Relaxed structures from a DFT study of the etch step (*N)2(*NH)Si(SH) + HF(g) → (*N)2SiF(SH) + *NH2 (HF breaking the Si-N back bond (to *NH)) on β-Si3N4(0001) with 6.0 NH2 and 6.0 NH per nm²

They can include metastable forms, forms that only their symmetry keeps from distorting, and reference structures, such as a clean host or a free molecule. Many lattices were held, and may come from another functional. Learned potentials proposed many of the starting structures, and made any amorphous part.

A slab (1 F, 45 H, 68 N, 1 S and 45 Si atoms), relaxed in r2SCAN+rVV10 with the first 60 atoms held:
160
Lattice="13.1581 0 0 -6.5791 11.3953 0 0 0 25" pbc="T T F"
H 10.907 0.976 6
H 6.859 1.361 6
H 1.971 1.461 6
H 4.328 4.775 6
H 0.28 5.159 6
H 8.55 5.26 6
H -2.251 8.573 6
H 6.859 8.958 6
H 1.971 9.058 6
H 4.546 1.866 6.36
H -0.657 2.727 6.36
H 9.269 3.005 6.359
H -2.033 5.664 6.36
H 5.922 6.525 6.36
H 2.689 6.803 6.359
H 4.546 9.463 6.36
H -0.657 10.323 6.36
H -3.89 10.602 6.359
N 8.772 0 7.197
Si 10.487 0.212 7.197
Si 7.731 1.379 7.197
Si 1.52 2.207 7.197
N -0.203 2.392 7.197
N 4.609 2.426 7.197
N 8.752 2.779 7.197
N 2.193 3.798 7.197
Si 3.908 4.011 7.197
Si 1.152 5.177 7.197
Si 8.099 6.006 7.197
N -1.97 6.225 7.197
N 6.376 6.191 7.197
N 2.173 6.577 7.197
N -4.386 7.597 7.197
Si -2.672 7.809 7.197
Si 7.731 8.975 7.197
Si 1.52 9.804 7.197
N -0.203 9.989 7.197
N 4.609 10.023 7.197
N -4.406 10.375 7.197
N 4.386 0 8.649
N 10.985 1.02 8.649
N 1.97 1.372 8.649
N 6.783 1.406 8.649
Si 5.059 1.591 8.649
Si -1.152 2.42 8.649
Si 9.251 3.586 8.649
N -2.193 3.799 8.649
N 4.406 4.818 8.649
N 0.203 5.205 8.649
N 8.549 5.171 8.649
Si -1.52 5.389 8.649
Si 5.427 6.218 8.649
Si 2.672 7.384 8.649
N 4.386 7.597 8.649
N -2.173 8.617 8.649
N 1.97 8.969 8.649
N 6.782 9.003 8.649
Si 5.059 9.188 8.649
Si -1.152 10.017 8.649
Si -3.908 11.183 8.649
N 8.772 0 10.123
Si 10.492 0.204 10.102
Si 7.74 1.39 10.101
Si 1.501 2.206 10.115
N -0.22 2.388 10.095
N 4.615 2.41 10.096
N 8.757 2.794 10.093
N 2.193 3.792 10.122
Si 3.912 3.999 10.102
Si 1.161 5.186 10.101
Si 8.083 6.003 10.101
N -1.964 6.215 10.095
N 6.361 6.197 10.094
N 2.184 6.588 10.093
N 8.77 7.596 10.129
Si -2.667 7.796 10.097
Si 7.735 8.98 10.097
Si 1.511 9.805 10.101
N -0.217 9.983 10.092
N 4.62 10.013 10.093
N -4.39 10.38 10.101
N 4.415 4.802 11.55
N 0.215 5.223 11.546
Si -3.883 11.231 11.514
N 4.398 0.001 11.643
N 10.983 1.008 11.551
N 1.931 1.361 11.585
N 6.799 1.418 11.555
Si 5.086 1.599 11.561
Si -1.165 2.41 11.558
Si 9.246 3.599 11.557
N 10.962 3.801 11.64
N 8.532 5.175 11.554
Si -1.498 5.381 11.553
Si 5.412 6.207 11.554
Si 2.663 7.399 11.558
N 4.385 7.599 11.647
N -2.189 8.614 11.554
N 1.956 8.975 11.552
N 6.792 9.027 11.554
Si 5.059 9.19 11.557
Si -1.149 10.002 11.553
N -0.168 2.427 12.935
N 4.57 2.459 12.936
N 8.749 2.733 12.942
N 6.427 6.227 12.929
N -1.994 6.251 12.941
N 2.158 6.532 12.937
N -0.153 10.012 12.937
N 4.573 10.064 12.936
Si 10.478 0.24 13.024
Si 7.726 1.365 13.023
Si 3.89 4.028 13.015
Si 1.141 5.159 13.016
Si 8.117 5.997 13.018
Si -2.667 7.804 13.009
Si 7.677 8.895 13.019
Si 1.548 9.806 13.021
N -4.372 10.323 12.987
Si 1.522 2.214 13.088
N 2.192 3.807 13.111
N 8.772 0.002 13.166
N -4.378 7.597 13.156
H -3.506 10.042 13.499
H 9.513 2.671 13.62
H -2.379 5.618 13.644
H 2.903 6.496 13.634
H 4.19 9.435 13.644
H -0.474 10.719 13.603
H 4.2 1.838 13.659
H -0.544 3.047 13.651
H 6.045 6.824 13.661
H -4.71 11.076 13.675
N 10.891 1.155 14.422
N 6.723 1.271 14.422
N 4.315 4.92 14.43
N 0.168 5.062 14.43
N 8.684 5.192 14.429
N -2.288 8.783 14.377
N 6.739 8.928 14.441
N 2.11 8.983 14.424
H -1.326 9.056 14.525
H 11.878 1.284 14.608
H 6.053 2.006 14.597
H 8.401 4.232 14.569
H 5.298 5.064 14.616
H 1.798 8.038 14.594
H 6.12 9.713 14.604
H -0.451 5.819 14.677
S 2.073 1.268 14.863
H 0.61 4.646 15.239
H -2.76 8.562 15.243
H 10.458 0.799 15.267
H 7.201 0.999 15.272
H 3.84 4.584 15.26
H 8.628 5.727 15.285
H 7.26 8.744 15.289
H 2.138 9.53 15.274
H 0.548 0.386 15.799
F 6.416 11.316 16.268

A slab (1 F, 45 H, 68 N, 1 S and 45 Si atoms), relaxed in r2SCAN+rVV10 with the first 60 atoms held:
160
Lattice="13.1581 0 0 -6.5791 11.3953 0 0 0 25" pbc="T T F"
H 10.907 0.976 6
H 6.859 1.361 6
H 1.971 1.461 6
H 4.328 4.775 6
H 0.28 5.159 6
H 8.55 5.26 6
H -2.251 8.573 6
H 6.859 8.958 6
H 1.971 9.058 6
H 4.546 1.866 6.36
H -0.657 2.727 6.36
H 9.269 3.005 6.359
H -2.033 5.664 6.36
H 5.922 6.525 6.36
H 2.689 6.803 6.359
H 4.546 9.463 6.36
H -0.657 10.323 6.36
H -3.89 10.602 6.359
N 8.772 0 7.197
Si 10.487 0.212 7.197
Si 7.731 1.379 7.197
Si 1.52 2.207 7.197
N -0.203 2.392 7.197
N 4.609 2.426 7.197
N 8.752 2.779 7.197
N 2.193 3.798 7.197
Si 3.908 4.011 7.197
Si 1.152 5.177 7.197
Si 8.099 6.006 7.197
N -1.97 6.225 7.197
N 6.376 6.191 7.197
N 2.173 6.577 7.197
N -4.386 7.597 7.197
Si -2.672 7.809 7.197
Si 7.731 8.975 7.197
Si 1.52 9.804 7.197
N -0.203 9.989 7.197
N 4.609 10.023 7.197
N -4.406 10.375 7.197
N 4.386 0 8.649
N 10.985 1.02 8.649
N 1.97 1.372 8.649
N 6.783 1.406 8.649
Si 5.059 1.591 8.649
Si -1.152 2.42 8.649
Si 9.251 3.586 8.649
N -2.193 3.799 8.649
N 4.406 4.818 8.649
N 0.203 5.205 8.649
N 8.549 5.171 8.649
Si -1.52 5.389 8.649
Si 5.427 6.218 8.649
Si 2.672 7.384 8.649
N 4.386 7.597 8.649
N -2.173 8.617 8.649
N 1.97 8.969 8.649
N 6.782 9.003 8.649
Si 5.059 9.188 8.649
Si -1.152 10.017 8.649
Si -3.908 11.183 8.649
Si 10.493 0.198 10.099
Si 7.738 1.387 10.102
Si 1.506 2.207 10.102
N -0.219 2.389 10.096
N 4.614 2.411 10.095
N 8.761 2.789 10.095
N 2.192 3.796 10.13
Si 3.913 3.998 10.1
Si 1.16 5.189 10.101
Si 8.087 6.009 10.103
N -1.96 6.215 10.092
N 6.361 6.189 10.094
N 2.182 6.59 10.094
N -4.386 7.6 10.129
Si -2.665 7.799 10.101
Si 7.738 8.987 10.1
Si 1.504 9.803 10.102
N -0.22 9.989 10.095
N 4.62 10.01 10.095
N -4.405 10.394 10.095
N 2.195 11.393 10.13
Si -1.172 2.418 11.548
N 4.381 0 11.646
N 10.995 1.002 11.561
N 1.94 1.372 11.571
N 6.794 1.402 11.551
Si 5.078 1.582 11.551
Si 9.244 3.608 11.551
N -2.194 3.806 11.638
N 4.408 4.799 11.552
N 0.217 5.221 11.554
N 8.536 5.181 11.555
Si -1.502 5.393 11.553
Si 5.418 6.2 11.555
Si 2.667 7.4 11.555
N 4.387 7.591 11.644
N -2.168 8.6 11.554
N 1.949 8.972 11.557
N 6.793 9.014 11.554
Si 5.076 9.175 11.552
Si -1.166 10.006 11.557
Si -3.916 11.193 11.559
N -0.18 2.438 12.945
N 4.564 2.454 12.927
N 8.743 2.725 12.914
N 6.421 6.2 12.937
N -2.005 6.255 12.938
N 2.173 6.531 12.941
N -0.165 10.019 12.941
N 4.548 10.031 12.935
N -4.406 10.309 12.932
Si 10.459 0.204 12.997
Si 7.717 1.368 13.023
Si 1.515 2.235 13.011
Si 3.901 4.025 13.017
Si 1.143 5.174 13.02
Si 8.115 5.996 13.03
Si -2.681 7.823 13.018
Si 7.724 8.945 13.015
Si 1.527 9.803 13.02
N 2.193 3.806 13.156
N 8.774 7.588 13.172
N 2.187 11.394 13.17
H -0.483 3.165 13.6
H -2.422 5.619 13.618
H 2.929 6.481 13.626
H 6.075 6.861 13.633
H 4.101 9.393 13.597
H -3.652 10.267 13.62
H -0.501 10.694 13.63
H 4.269 1.825 13.671
H 9.28 2.922 13.752
N 6.739 1.309 14.442
H 11.96 1.362 14.368
N 4.326 4.913 14.432
N 0.152 5.069 14.423
N 8.688 5.211 14.446
N -2.253 8.728 14.423
N 6.723 8.872 14.417
N 2.098 8.982 14.429
N 11.021 0.976 14.492
H 6.026 9.592 14.544
H 6.108 2.09 14.571
H 5.306 5.105 14.59
H -0.518 5.801 14.609
H 1.792 8.027 14.562
H -1.277 8.942 14.574
H 1.554 0.165 14.682
H 8.415 4.288 14.752
S 2.019 1.402 14.935
H 11.091 0.251 15.205
H 10.153 1.897 15.201
H 8.844 5.814 15.241
H 7.314 1.207 15.273
H 3.873 4.588 15.278
H 0.609 4.742 15.264
H -2.705 8.435 15.279
H 7.197 8.647 15.281
H 2.008 9.518 15.282
F 9.497 2.5 15.722

A slab (1 F, 45 H, 68 N, 1 S and 45 Si atoms), relaxed in r2SCAN+rVV10 with the first 60 atoms held:
160
Lattice="13.1581 0 0 -6.5791 11.3953 0 0 0 25" pbc="T T F"
H 10.907 0.976 6
H 6.859 1.361 6
H 1.971 1.461 6
H 4.328 4.775 6
H 0.28 5.159 6
H 8.55 5.26 6
H -2.251 8.573 6
H 6.859 8.958 6
H 1.971 9.058 6
H 4.546 1.866 6.36
H -0.657 2.727 6.36
H 9.269 3.005 6.359
H -2.033 5.664 6.36
H 5.922 6.525 6.36
H 2.689 6.803 6.359
H 4.546 9.463 6.36
H -0.657 10.323 6.36
H -3.89 10.602 6.359
N 8.772 0 7.197
Si 10.487 0.212 7.197
Si 7.731 1.379 7.197
Si 1.52 2.207 7.197
N -0.203 2.392 7.197
N 4.609 2.426 7.197
N 8.752 2.779 7.197
N 2.193 3.798 7.197
Si 3.908 4.011 7.197
Si 1.152 5.177 7.197
Si 8.099 6.006 7.197
N -1.97 6.225 7.197
N 6.376 6.191 7.197
N 2.173 6.577 7.197
N -4.386 7.597 7.197
Si -2.672 7.809 7.197
Si 7.731 8.975 7.197
Si 1.52 9.804 7.197
N -0.203 9.989 7.197
N 4.609 10.023 7.197
N -4.406 10.375 7.197
N 4.386 0 8.649
N 10.985 1.02 8.649
N 1.97 1.372 8.649
N 6.783 1.406 8.649
Si 5.059 1.591 8.649
Si -1.152 2.42 8.649
Si 9.251 3.586 8.649
N -2.193 3.799 8.649
N 4.406 4.818 8.649
N 0.203 5.205 8.649
N 8.549 5.171 8.649
Si -1.52 5.389 8.649
Si 5.427 6.218 8.649
Si 2.672 7.384 8.649
N 4.386 7.597 8.649
N -2.173 8.617 8.649
N 1.97 8.969 8.649
N 6.782 9.003 8.649
Si 5.059 9.188 8.649
Si -1.152 10.017 8.649
Si -3.908 11.183 8.649
Si 10.48 0.198 10.095
Si 7.731 1.388 10.099
N -0.213 2.369 10.107
N 4.612 2.422 10.076
N 8.738 2.793 10.088
Si 3.915 4.011 10.094
Si 1.157 5.175 10.109
Si 8.085 6.016 10.094
N -1.937 6.23 10.09
N 6.366 6.22 10.08
N 2.178 6.583 10.093
N -4.382 7.598 10.119
Si -2.662 7.799 10.103
Si 7.73 8.975 10.098
Si 1.506 9.793 10.105
N -0.215 9.974 10.095
N 4.612 10.014 10.091
N -4.412 10.382 10.088
N 2.179 11.39 10.13
Si 1.526 2.192 10.181
N 2.204 3.793 10.164
N 10.955 1.012 11.544
Si 5.058 1.547 11.485
Si -1.245 2.452 11.514
Si 9.212 3.626 11.538
N 4.447 4.842 11.524
Si -1.493 5.398 11.55
Si 5.435 6.26 11.539
N 6.786 9 11.548
Si -1.16 9.972 11.549
Si -3.894 11.152 11.539
N 2.09 1.377 11.644
N 6.776 1.436 11.558
N 10.91 3.848 11.556
N 0.226 5.165 11.57
N 8.49 5.183 11.551
Si 2.655 7.377 11.565
N -2.178 8.589 11.561
N 1.939 8.957 11.565
Si 5.07 9.2 11.556
N -2.176 11.362 11.604
N 4.372 7.616 11.654
N 4.404 2.422 12.855
N -0.396 2.573 12.937
N 8.748 2.742 12.93
N -1.987 6.257 12.938
N 6.422 6.257 12.928
N 2.189 6.425 12.916
N -0.161 10.014 12.933
N 4.569 10.079 12.933
N -4.401 10.295 12.914
Si 10.455 0.243 13.016
Si 7.727 1.378 13.013
Si 3.97 4.139 13.002
Si 1.162 5.031 13.04
Si 8.114 6.02 13.019
Si -2.683 7.814 13.045
Si 7.721 8.956 13.015
Si 1.529 9.802 13.022
N 8.768 7.6 13.15
N 2.168 11.393 13.156
H 0.007 1.748 13.333
Si 2.489 2.019 13.275
N 2.316 3.746 13.276
H 5.058 2.174 13.624
H 9.524 2.676 13.592
H -0.679 3.235 13.648
H -2.362 5.623 13.643
H 6.085 6.938 13.611
H 4.205 9.444 13.643
H 2.882 6.492 13.66
H -0.654 10.394 13.732
H -3.97 10.641 13.768
F 1.29 1.374 14.222
N 6.726 1.589 14.4
N 4.556 4.842 14.439
N 8.673 5.205 14.422
N 6.737 8.905 14.432
N 2.074 8.957 14.423
N 10.804 1.109 14.47
N 0.184 5.045 14.456
H 5.518 5.136 14.509
N -2.165 8.479 14.542
H 8.468 4.235 14.597
H -0.428 5.831 14.622
H 1.747 8.011 14.565
H 6.128 9.694 14.6
H 11.745 1.353 14.739
H -1.162 8.543 14.661
H -2.591 9.328 14.894
H 6.351 0.844 14.967
H 6.862 2.419 14.959
S 3.69 0.96 15.078
H 10.275 0.777 15.267
H 4.199 4.417 15.285
H 0.63 4.717 15.301
H 8.807 5.753 15.259
H 7.246 8.654 15.271
H 2.072 9.483 15.286
H 2.667 0.58 15.857

A slab (1 F, 45 H, 68 N, 1 S and 45 Si atoms), relaxed in r2SCAN+rVV10 with the first 60 atoms held:
160
Lattice="13.1581 0 0 -6.5791 11.3953 0 0 0 25" pbc="T T F"
H 10.907 0.976 6
H 6.859 1.361 6
H 1.971 1.461 6
H 4.328 4.775 6
H 0.28 5.159 6
H 8.55 5.26 6
H -2.251 8.573 6
H 6.859 8.958 6
H 1.971 9.058 6
H 4.546 1.866 6.36
H -0.657 2.727 6.36
H 9.269 3.005 6.359
H -2.033 5.664 6.36
H 5.922 6.525 6.36
H 2.689 6.803 6.359
H 4.546 9.463 6.36
H -0.657 10.323 6.36
H -3.89 10.602 6.359
N 8.772 0 7.197
Si 10.487 0.212 7.197
Si 7.731 1.379 7.197
Si 1.52 2.207 7.197
N -0.203 2.392 7.197
N 4.609 2.426 7.197
N 8.752 2.779 7.197
N 2.193 3.798 7.197
Si 3.908 4.011 7.197
Si 1.152 5.177 7.197
Si 8.099 6.006 7.197
N -1.97 6.225 7.197
N 6.376 6.191 7.197
N 2.173 6.577 7.197
N -4.386 7.597 7.197
Si -2.672 7.809 7.197
Si 7.731 8.975 7.197
Si 1.52 9.804 7.197
N -0.203 9.989 7.197
N 4.609 10.023 7.197
N -4.406 10.375 7.197
N 4.386 0 8.649
N 10.985 1.02 8.649
N 1.97 1.372 8.649
N 6.783 1.406 8.649
Si 5.059 1.591 8.649
Si -1.152 2.42 8.649
Si 9.251 3.586 8.649
N -2.193 3.799 8.649
N 4.406 4.818 8.649
N 0.203 5.205 8.649
N 8.549 5.171 8.649
Si -1.52 5.389 8.649
Si 5.427 6.218 8.649
Si 2.672 7.384 8.649
N 4.386 7.597 8.649
N -2.173 8.617 8.649
N 1.97 8.969 8.649
N 6.782 9.003 8.649
Si 5.059 9.188 8.649
Si -1.152 10.017 8.649
Si -3.908 11.183 8.649
Si 10.485 0.199 10.096
Si 7.731 1.383 10.096
N -0.216 2.376 10.112
N 4.609 2.424 10.072
N 8.735 2.791 10.088
Si 3.91 4.011 10.093
Si 1.152 5.177 10.111
Si 8.084 6.013 10.095
N -1.941 6.232 10.093
N 6.365 6.215 10.082
N 2.18 6.578 10.09
N -4.381 7.595 10.124
Si -2.662 7.804 10.104
Si 7.729 8.973 10.098
Si 1.514 9.791 10.102
N -0.209 9.978 10.095
N 4.618 10.015 10.091
N -4.411 10.376 10.086
N 2.185 11.39 10.124
Si 1.524 2.19 10.181
N 2.199 3.793 10.167
N 10.964 1.014 11.545
N 6.767 1.419 11.547
Si 5.051 1.545 11.48
Si -1.247 2.461 11.522
Si 9.198 3.614 11.545
N 4.443 4.833 11.527
Si 5.431 6.25 11.539
N 6.788 9 11.55
Si -3.889 11.15 11.534
N 2.086 1.371 11.637
N 10.895 3.852 11.562
N 0.215 5.178 11.571
N 8.48 5.175 11.555
Si -1.505 5.403 11.558
Si 2.663 7.373 11.558
N 4.378 7.61 11.65
N -2.178 8.599 11.565
N 1.975 8.958 11.55
Si 5.07 9.195 11.555
Si -1.144 9.985 11.556
N -2.179 11.362 11.581
N 4.391 2.408 12.854
N 8.725 2.723 12.938
N 6.409 6.251 12.936
N 2.196 6.417 12.906
N -0.159 10.01 12.944
N 4.575 10.072 12.935
N -4.362 10.272 12.915
Si 10.454 0.234 13.007
Si 7.706 1.346 13.006
N -0.42 2.628 12.957
Si 3.957 4.124 13.002
Si 1.158 5.03 13.036
Si 8.097 6.011 13.015
N -2.006 6.261 12.96
Si -2.703 7.823 13.025
Si 7.721 8.958 13.015
Si 1.525 9.789 13.008
N 8.754 7.588 13.148
N 2.172 11.379 13.127
Si 2.472 2.011 13.277
N 2.296 3.737 13.271
H -0.005 1.825 13.387
H 5.057 2.157 13.618
H 9.506 2.646 13.594
H -0.758 3.288 13.643
H -2.436 5.618 13.627
H 6.07 6.935 13.614
H 4.186 9.439 13.635
H 2.887 6.483 13.652
H -0.693 9.626 13.736
H -4.039 10.692 13.783
F 1.248 1.255 14.124
N 6.661 1.502 14.369
N 4.537 4.829 14.441
N 8.666 5.183 14.417
N 2.066 8.941 14.41
N 6.744 8.926 14.434
N 10.793 1.1 14.467
H 8.413 4.213 14.541
N 0.19 5.075 14.461
H 5.506 5.105 14.502
H 1.734 7.992 14.529
N -2.106 8.616 14.455
H -0.408 5.878 14.593
H 6.114 9.704 14.578
H 11.735 1.342 14.732
H 6.25 0.673 14.779
H -2.645 9.369 14.864
H 6.896 2.173 15.086
S 3.599 1.144 15.171
H -1.774 7.996 15.182
H 10.281 0.737 15.261
H 4.205 4.361 15.276
H 0.656 4.792 15.312
H 8.625 5.707 15.28
H 7.252 8.705 15.282
H 1.987 9.462 15.274
H 2.54 0.833 15.934

A slab (1 F, 45 H, 68 N, 1 S and 45 Si atoms), relaxed in r2SCAN+rVV10 with the first 60 atoms held:
160
Lattice="13.1581 0 0 -6.5791 11.3953 0 0 0 25" pbc="T T F"
H 10.907 0.976 6
H 6.859 1.361 6
H 1.971 1.461 6
H 4.328 4.775 6
H 0.28 5.159 6
H 8.55 5.26 6
H -2.251 8.573 6
H 6.859 8.958 6
H 1.971 9.058 6
H 4.546 1.866 6.36
H -0.657 2.727 6.36
H 9.269 3.005 6.359
H -2.033 5.664 6.36
H 5.922 6.525 6.36
H 2.689 6.803 6.359
H 4.546 9.463 6.36
H -0.657 10.323 6.36
H -3.89 10.602 6.359
N 8.772 0 7.197
Si 10.487 0.212 7.197
Si 7.731 1.379 7.197
Si 1.52 2.207 7.197
N -0.203 2.392 7.197
N 4.609 2.426 7.197
N 8.752 2.779 7.197
N 2.193 3.798 7.197
Si 3.908 4.011 7.197
Si 1.152 5.177 7.197
Si 8.099 6.006 7.197
N -1.97 6.225 7.197
N 6.376 6.191 7.197
N 2.173 6.577 7.197
N -4.386 7.597 7.197
Si -2.672 7.809 7.197
Si 7.731 8.975 7.197
Si 1.52 9.804 7.197
N -0.203 9.989 7.197
N 4.609 10.023 7.197
N -4.406 10.375 7.197
N 4.386 0 8.649
N 10.985 1.02 8.649
N 1.97 1.372 8.649
N 6.783 1.406 8.649
Si 5.059 1.591 8.649
Si -1.152 2.42 8.649
Si 9.251 3.586 8.649
N -2.193 3.799 8.649
N 4.406 4.818 8.649
N 0.203 5.205 8.649
N 8.549 5.171 8.649
Si -1.52 5.389 8.649
Si 5.427 6.218 8.649
Si 2.672 7.384 8.649
N 4.386 7.597 8.649
N -2.173 8.617 8.649
N 1.97 8.969 8.649
N 6.782 9.003 8.649
Si 5.059 9.188 8.649
Si -1.152 10.017 8.649
Si -3.908 11.183 8.649
Si 10.484 0.198 10.097
Si 7.73 1.385 10.098
N -0.215 2.371 10.112
N 4.611 2.422 10.074
N 8.732 2.793 10.087
Si 3.913 4.011 10.093
Si 1.155 5.176 10.109
Si 8.083 6.014 10.096
N -1.942 6.229 10.087
N 6.365 6.218 10.082
N 2.178 6.582 10.091
N -4.383 7.597 10.129
Si -2.663 7.799 10.101
Si 7.731 8.977 10.1
Si 1.51 9.792 10.105
N -0.213 9.974 10.096
N 4.616 10.013 10.092
N -4.411 10.381 10.086
N 2.183 11.39 10.131
Si 1.526 2.191 10.181
N 2.201 3.794 10.162
N 10.961 1.01 11.548
Si 5.053 1.546 11.484
Si -1.246 2.454 11.52
Si 9.202 3.62 11.541
N 10.899 3.846 11.546
N 4.441 4.84 11.525
Si -1.501 5.393 11.543
Si 5.431 6.255 11.54
Si -3.895 11.154 11.537
N 2.086 1.376 11.638
N 6.771 1.425 11.552
N 0.218 5.173 11.564
N 8.485 5.182 11.558
Si 2.658 7.374 11.563
N -2.175 8.585 11.561
N 1.949 8.956 11.562
N 6.793 9.01 11.556
Si 5.073 9.198 11.558
Si -1.158 9.974 11.55
N -2.178 11.36 11.6
N 4.375 7.614 11.652
N 4.4 2.419 12.849
N 8.739 2.728 12.932
N -2.002 6.249 12.933
N 6.419 6.265 12.931
N 2.19 6.418 12.91
N -0.163 9.996 12.934
N 4.568 10.073 12.935
N -4.375 10.289 12.915
Si 10.453 0.236 13.014
Si 7.715 1.361 13.009
N -0.429 2.631 12.958
Si 3.951 4.128 12.998
Si 1.153 5.028 13.035
Si 8.107 6.02 13.023
Si -2.683 7.812 13.031
Si 7.729 8.966 13.021
Si 1.526 9.792 13.022
N 2.168 11.383 13.148
N -4.388 7.599 13.187
Si 2.467 2.005 13.289
N 2.292 3.736 13.268
H 0.002 1.841 13.396
H 5.062 2.175 13.614
H 9.52 2.652 13.588
H -0.767 3.299 13.637
H -2.385 5.615 13.634
H 6.078 6.951 13.608
H 4.197 9.437 13.64
H 2.886 6.476 13.652
H -3.798 10.495 13.728
H -0.708 10.178 13.769
F 1.237 1.264 14.137
N 6.697 1.554 14.387
N 4.532 4.841 14.433
N 8.663 5.178 14.42
N 2.068 8.948 14.423
N 6.731 8.917 14.431
N 10.799 1.101 14.471
H 8.428 4.204 14.537
N 0.183 5.076 14.459
H 5.499 5.126 14.49
N -2.181 8.633 14.468
H -0.415 5.875 14.608
H 1.761 7.994 14.556
H 6.122 9.712 14.58
H 11.741 1.345 14.734
H -1.241 8.479 14.806
H 6.268 0.786 14.882
H 6.885 2.318 15.019
S 3.609 1.182 15.147
H -2.838 8.627 15.235
H 10.282 0.752 15.268
H 4.2 4.384 15.273
H 0.636 4.764 15.307
H 8.65 5.692 15.289
H 7.23 8.684 15.28
H 2.063 9.468 15.29
H 2.576 0.766 15.892

A slab (1 F, 45 H, 68 N, 1 S and 45 Si atoms), relaxed in r2SCAN+rVV10 with the first 60 atoms held:
160
Lattice="13.1581 0 0 -6.5791 11.3953 0 0 0 25" pbc="T T F"
H 10.907 0.976 6
H 6.859 1.361 6
H 1.971 1.461 6
H 4.328 4.775 6
H 0.28 5.159 6
H 8.55 5.26 6
H -2.251 8.573 6
H 6.859 8.958 6
H 1.971 9.058 6
H 4.546 1.866 6.36
H -0.657 2.727 6.36
H 9.268 3.005 6.359
H -2.033 5.664 6.36
H 5.922 6.525 6.36
H 2.69 6.803 6.359
H 4.546 9.463 6.36
H -0.657 10.323 6.36
H -3.89 10.602 6.359
N 8.772 0 7.197
Si 10.487 0.212 7.197
Si 7.731 1.378 7.197
Si 1.52 2.207 7.197
N -0.203 2.392 7.197
N 4.609 2.426 7.197
N 8.752 2.779 7.197
N 2.193 3.798 7.197
Si 3.908 4.011 7.197
Si 1.152 5.177 7.197
Si 8.099 6.006 7.197
N -1.97 6.225 7.197
N 6.376 6.19 7.197
N 2.173 6.577 7.197
N -4.386 7.597 7.197
Si -2.672 7.809 7.197
Si 7.731 8.975 7.197
Si 1.52 9.804 7.197
N -0.203 9.989 7.197
N 4.609 10.023 7.197
N -4.406 10.375 7.197
N 4.386 0 8.649
N 10.985 1.02 8.649
N 1.97 1.372 8.649
N 6.782 1.406 8.649
Si 5.059 1.591 8.649
Si -1.152 2.42 8.649
Si 9.251 3.586 8.649
N -2.193 3.798 8.649
N 4.406 4.818 8.649
N 0.203 5.205 8.649
N 8.549 5.171 8.649
Si -1.52 5.39 8.649
Si 5.427 6.218 8.649
Si 2.672 7.384 8.649
N 4.386 7.597 8.649
N -2.173 8.617 8.649
N 1.97 8.969 8.649
N 6.782 9.003 8.649
Si 5.059 9.188 8.649
Si -1.152 10.017 8.649
Si -3.908 11.183 8.649
Si 10.49 0.2 10.102
Si 7.728 1.381 10.098
N -0.213 2.375 10.123
N 4.609 2.42 10.074
N 8.727 2.791 10.084
Si 3.911 4.01 10.094
Si 1.153 5.18 10.111
Si 8.08 6.014 10.096
N -1.949 6.228 10.084
N 6.363 6.216 10.084
N 2.18 6.581 10.087
N -4.384 7.596 10.131
Si -2.664 7.798 10.101
Si 7.73 8.975 10.1
Si 1.512 9.791 10.107
N -0.212 9.977 10.096
N 4.619 10.015 10.094
N -4.412 10.377 10.083
N 2.188 11.391 10.136
Si 1.53 2.193 10.176
N 2.2 3.796 10.159
Si 5.05 1.546 11.486
Si -1.242 2.465 11.528
Si 9.191 3.616 11.536
N 10.883 3.844 11.529
N 4.439 4.833 11.526
Si -1.506 5.389 11.537
Si 5.426 6.248 11.542
Si -3.897 11.15 11.533
N 10.977 1.009 11.561
N 2.078 1.371 11.629
N 6.769 1.421 11.553
N 0.211 5.185 11.559
N 8.476 5.179 11.559
Si 2.656 7.368 11.561
N 4.374 7.61 11.649
N -2.171 8.581 11.563
N 1.953 8.956 11.562
N 6.793 9.007 11.556
Si 5.072 9.19 11.556
Si -1.157 9.975 11.55
N -2.182 11.358 11.597
N 4.391 2.418 12.85
N 8.732 2.72 12.931
N -2.02 6.231 12.934
N 6.412 6.259 12.937
N 2.183 6.405 12.89
N -0.162 10.002 12.933
N 4.567 10.059 12.937
N -4.372 10.281 12.911
Si 10.456 0.221 13.017
Si 7.709 1.349 13.011
N -0.487 2.783 13.009
Si 3.929 4.129 12.998
Si 8.099 6.018 13.022
Si -2.684 7.805 13.029
Si 7.728 8.961 13.021
Si 1.524 9.783 13.025
Si 1.136 5.024 13.052
N 8.769 7.594 13.188
N 2.171 11.377 13.154
Si 2.456 1.995 13.277
N 2.273 3.721 13.252
H -0.02 2.045 13.504
H 5.044 2.173 13.62
H 9.506 2.66 13.594
H -1.157 3.228 13.62
H -2.471 5.602 13.601
H 6.07 6.944 13.612
H 4.183 9.42 13.633
H 2.831 6.499 13.669
H -3.792 10.487 13.722
H -0.716 10.116 13.776
F 1.173 1.273 14.078
N 6.691 1.535 14.389
N 4.504 4.844 14.43
N 8.668 5.17 14.416
N 2.054 8.932 14.426
N 6.731 8.912 14.431
N 10.839 1.077 14.477
H 8.396 4.206 14.536
H 5.467 5.13 14.515
H -0.508 5.817 14.523
N -2.163 8.62 14.466
N 0.333 5.255 14.556
H 1.719 7.989 14.578
H 6.109 9.696 14.575
H 11.805 1.165 14.761
H -1.238 8.397 14.81
H 6.267 0.761 14.878
H 6.858 2.305 15.02
S 3.553 1.137 15.109
H 0.186 4.431 15.122
H -2.823 8.608 15.231
H 10.284 0.749 15.259
H 4.112 4.459 15.28
H 8.636 5.689 15.283
H 7.231 8.688 15.283
H 2.067 9.46 15.287
H 2.505 0.712 15.828
